Relaxed structures from a DFT study of C2H6 adsorbed on bare Si0.5Ge0.5(100), with buckled dimers (p(2×2))

They can include metastable forms and reference structures, such as a clean host or a free molecule. Learned potentials proposed many of the starting structures, and made any amorphous part.

A slab (C2Ge28H22Si28), relaxed in r2SCAN+rVV10 with the first 32 atoms held:
80
Lattice="11.0667 0 0 0 11.0667 0 0 0 31" pbc="T T F"
H 3.598 0.842 5.015
H 9.121 0.841 5.006
H 4.704 1.916 5.021
H 10.257 1.954 5.036
H 0.807 3.582 5.037
H 6.372 3.599 5.017
H 1.93 4.685 5.029
H 7.483 4.721 5.046
H 9.133 6.326 5.044
H 3.584 6.371 5
H 4.724 7.489 5.036
H 10.237 7.505 5.044
H 0.831 9.102 5.049
H 6.342 9.119 5.042
H 1.928 10.234 5.017
H 7.467 10.225 5.018
Ge 2.767 0 5.959
Ge 8.3 0 5.959
Si 0 2.767 5.959
Ge 5.533 2.767 5.959
Ge 2.767 5.533 5.959
Si 8.3 5.533 5.959
Si 0 8.3 5.959
Si 5.533 8.3 5.959
Si 1.383 1.383 7.343
Ge 6.917 1.383 7.343
Si 4.15 4.15 7.343
Ge 9.683 4.15 7.343
Si 1.383 6.917 7.343
Si 6.917 6.917 7.343
Ge 4.15 9.683 7.343
Ge 9.683 9.683 7.343
Si 2.71 2.829 8.672
Si 0.041 5.526 8.701
Ge 5.547 5.516 8.724
Ge 2.773 8.252 8.74
Si 8.24 8.328 8.686
Si 5.538 11.063 8.718
Ge 0.008 0.03 8.764
Ge 8.349 2.715 8.787
Ge 4.095 1.408 9.983
Ge 9.641 6.917 9.97
Si 1.42 9.678 10.046
Si 1.351 4.146 10.136
Si 6.956 4.138 10.057
Si 9.732 1.376 10.239
Ge 4.188 6.9 10.228
Ge 6.886 9.687 10.176
Ge 5.541 2.774 11.409
Si 8.279 5.545 11.353
Ge 11.055 8.318 11.385
Si 2.766 11.054 11.357
Si 0.04 2.765 11.573
Ge 2.734 5.489 11.62
Si 5.54 8.307 11.645
Ge 8.341 11.051 11.653
Si 1.483 1.333 12.836
Ge 9.612 4.195 12.867
Si 7.023 6.882 12.856
Si 4.056 9.738 12.852
Ge 6.985 1.523 13.036
Ge 4.067 3.987 13.044
Ge 1.454 7.076 13.007
Si 9.637 9.507 12.981
Si 10.398 6.294 13.645
Si 0.635 10.365 13.593
Si 4.858 0.7 13.651
Si 6.186 4.846 13.652
Ge 3.112 2.189 14.529
Ge 7.903 3.321 14.546
Ge 8.676 7.806 14.48
Ge 2.378 8.887 14.481
H 6.019 9.12 15.492
H 4.646 7.005 15.568
H 6.263 6.706 16.226
C 5.333 7.26 16.381
C 5.593 8.759 16.433
H 4.669 9.312 16.614
H 6.299 9.013 17.225
H 4.885 6.9 17.309

A slab (C2Ge28H22Si28), relaxed in r2SCAN+rVV10 with the first 32 atoms held:
80
Lattice="11.0667 0 0 0 11.0667 0 0 0 31" pbc="T T F"
H 3.598 0.842 5.015
H 9.121 0.841 5.006
H 4.704 1.916 5.021
H 10.257 1.954 5.036
H 0.807 3.582 5.037
H 6.372 3.599 5.017
H 1.93 4.685 5.029
H 7.483 4.721 5.046
H 9.133 6.326 5.044
H 3.584 6.371 5
H 4.724 7.489 5.036
H 10.237 7.505 5.044
H 0.831 9.102 5.049
H 6.342 9.119 5.042
H 1.928 10.234 5.017
H 7.467 10.225 5.018
Ge 2.767 0 5.959
Ge 8.3 0 5.959
Si 0 2.767 5.959
Ge 5.533 2.767 5.959
Ge 2.767 5.533 5.959
Si 8.3 5.533 5.959
Si 0 8.3 5.959
Si 5.533 8.3 5.959
Si 1.383 1.383 7.343
Ge 6.917 1.383 7.343
Si 4.15 4.15 7.343
Ge 9.683 4.15 7.343
Si 1.383 6.917 7.343
Si 6.917 6.917 7.343
Ge 4.15 9.683 7.343
Ge 9.683 9.683 7.343
Si 2.709 2.83 8.671
Si 0.041 5.525 8.702
Ge 5.546 5.515 8.723
Ge 2.772 8.252 8.74
Si 8.242 8.326 8.686
Si 5.539 11.063 8.717
Ge 0.009 0.03 8.764
Ge 8.351 2.714 8.788
Ge 4.094 1.408 9.979
Ge 9.642 6.916 9.975
Si 1.42 9.678 10.049
Si 1.349 4.145 10.138
Si 6.957 4.138 10.056
Si 9.736 1.378 10.24
Ge 4.184 6.898 10.227
Ge 6.889 9.686 10.174
Ge 5.54 2.773 11.403
Si 8.279 5.542 11.356
Ge 11.056 8.318 11.39
Si 2.768 11.055 11.355
Si 0.042 2.765 11.581
Ge 2.725 5.492 11.622
Si 5.54 8.306 11.636
Ge 8.351 11.048 11.65
Si 1.487 1.327 12.837
Si 4.058 9.732 12.844
Ge 9.611 4.199 12.875
Si 7.019 6.885 12.852
Ge 6.992 1.52 13.024
Ge 4.06 3.986 13.038
Ge 1.449 7.08 13.018
Si 9.644 9.506 12.987
Si 4.87 0.693 13.628
Si 6.176 4.847 13.631
Si 0.644 10.362 13.617
Si 10.389 6.3 13.667
Ge 3.134 2.174 14.518
Ge 7.883 3.327 14.529
Ge 8.656 7.818 14.49
Ge 2.4 8.879 14.5
H 10.162 1.297 15.566
H 0.502 3.399 15.551
H 0.692 0.978 16.267
C 10.829 1.54 16.4
C 0.034 3.036 16.47
H 10.174 3.596 16.613
H 10.354 1.176 17.312
H 0.706 3.279 17.295

A slab (C2Ge28H22Si28), relaxed in r2SCAN+rVV10 with the first 32 atoms held:
80
Lattice="11.0667 0 0 0 11.0667 0 0 0 31" pbc="T T F"
H 3.598 0.842 5.015
H 9.121 0.841 5.006
H 4.704 1.916 5.021
H 10.257 1.954 5.036
H 0.807 3.582 5.037
H 6.372 3.599 5.017
H 1.93 4.685 5.029
H 7.483 4.721 5.046
H 9.133 6.326 5.044
H 3.584 6.371 5
H 4.724 7.489 5.036
H 10.237 7.505 5.044
H 0.831 9.102 5.049
H 6.342 9.119 5.042
H 1.928 10.234 5.017
H 7.467 10.225 5.018
Ge 2.767 0 5.959
Ge 8.3 0 5.959
Si 0 2.767 5.959
Ge 5.533 2.767 5.959
Ge 2.767 5.533 5.959
Si 8.3 5.533 5.959
Si 0 8.3 5.959
Si 5.533 8.3 5.959
Si 1.383 1.383 7.343
Ge 6.917 1.383 7.343
Si 4.15 4.15 7.343
Ge 9.683 4.15 7.343
Si 1.383 6.917 7.343
Si 6.917 6.917 7.343
Ge 4.15 9.683 7.343
Ge 9.683 9.683 7.343
Si 2.711 2.829 8.672
Si 0.042 5.525 8.702
Ge 5.545 5.516 8.723
Ge 2.772 8.252 8.741
Si 8.241 8.327 8.685
Si 5.539 11.063 8.719
Ge 0.008 0.032 8.763
Ge 8.349 2.715 8.788
Ge 4.097 1.41 9.984
Ge 9.643 6.919 9.971
Si 1.421 9.682 10.044
Si 1.351 4.144 10.137
Si 6.956 4.139 10.057
Si 9.732 1.376 10.24
Ge 4.184 6.896 10.229
Ge 6.888 9.684 10.175
Ge 5.543 2.775 11.412
Si 8.28 5.544 11.35
Ge 11.06 8.322 11.382
Si 2.769 11.055 11.355
Si 0.041 2.764 11.576
Ge 2.729 5.487 11.626
Si 5.541 8.301 11.641
Ge 8.347 11.045 11.653
Si 1.479 1.323 12.836
Si 4.057 9.73 12.846
Ge 9.608 4.198 12.862
Si 7.019 6.874 12.856
Ge 6.991 1.518 13.034
Ge 1.442 7.08 13
Si 9.639 9.498 12.986
Ge 4.061 3.982 13.053
Si 4.864 0.693 13.637
Si 6.186 4.831 13.647
Si 0.641 10.351 13.601
Si 10.392 6.29 13.671
Ge 3.119 2.167 14.522
Ge 7.908 3.317 14.541
Ge 8.656 7.811 14.494
Ge 2.39 8.873 14.489
H 2.493 5.665 15.568
H 0.574 4.028 15.65
H 0.001 5.648 16.097
C 0.668 4.825 16.393
C 2.105 5.303 16.524
H 2.757 4.493 16.855
H 2.19 6.122 17.24
H 0.277 4.442 17.338

A slab (C2Ge28H22Si28), relaxed in r2SCAN+rVV10 with the first 32 atoms held:
80
Lattice="11.0667 0 0 0 11.0667 0 0 0 31" pbc="T T F"
H 3.598 0.842 5.015
H 9.121 0.841 5.006
H 4.704 1.916 5.021
H 10.257 1.954 5.036
H 0.807 3.582 5.037
H 6.372 3.599 5.017
H 1.93 4.685 5.029
H 7.483 4.721 5.046
H 9.133 6.326 5.044
H 3.584 6.371 5
H 4.724 7.489 5.036
H 10.237 7.505 5.044
H 0.831 9.102 5.049
H 6.342 9.119 5.042
H 1.928 10.234 5.017
H 7.467 10.225 5.018
Ge 2.767 0 5.959
Ge 8.3 0 5.959
Si 0 2.767 5.959
Ge 5.533 2.767 5.959
Ge 2.767 5.533 5.959
Si 8.3 5.533 5.959
Si 0 8.3 5.959
Si 5.533 8.3 5.959
Si 1.383 1.383 7.343
Ge 6.917 1.383 7.343
Si 4.15 4.15 7.343
Ge 9.683 4.15 7.343
Si 1.383 6.917 7.343
Si 6.917 6.917 7.343
Ge 4.15 9.683 7.343
Ge 9.683 9.683 7.343
Si 2.71 2.83 8.671
Si 0.041 5.526 8.702
Ge 5.545 5.516 8.724
Ge 2.771 8.253 8.741
Si 8.242 8.327 8.686
Si 5.539 11.06 8.716
Ge 0.008 0.029 8.766
Ge 8.35 2.715 8.787
Ge 4.089 1.399 9.976
Ge 9.637 6.912 9.973
Si 1.352 4.15 10.138
Si 6.95 4.131 10.056
Si 1.413 9.671 10.051
Si 9.735 1.381 10.24
Ge 4.186 6.902 10.228
Ge 6.891 9.689 10.176
Ge 5.53 2.763 11.398
Si 8.272 5.538 11.352
Ge 11.048 8.311 11.394
Si 2.76 11.05 11.356
Si 0.042 2.772 11.576
Ge 2.732 5.496 11.625
Si 5.542 8.309 11.64
Ge 8.347 11.056 11.653
Si 1.489 1.341 12.838
Si 4.066 9.748 12.844
Ge 9.618 4.213 12.868
Si 7.028 6.888 12.852
Ge 6.996 1.536 13.031
Ge 4.081 3.987 13.024
Ge 1.461 7.086 13.026
Si 9.642 9.514 12.988
Si 4.868 0.715 13.634
Si 0.644 10.374 13.6
Si 6.189 4.859 13.659
Si 10.396 6.315 13.661
Ge 3.127 2.197 14.522
Ge 7.911 3.329 14.547
Ge 8.658 7.824 14.49
Ge 2.396 8.904 14.487
H 3.058 5.43 15.564
H 4.942 7.109 15.604
H 5.56 5.506 16.052
C 4.878 6.316 16.353
C 3.456 5.805 16.511
H 2.792 6.602 16.849
H 3.401 4.988 17.233
H 5.277 6.713 17.289
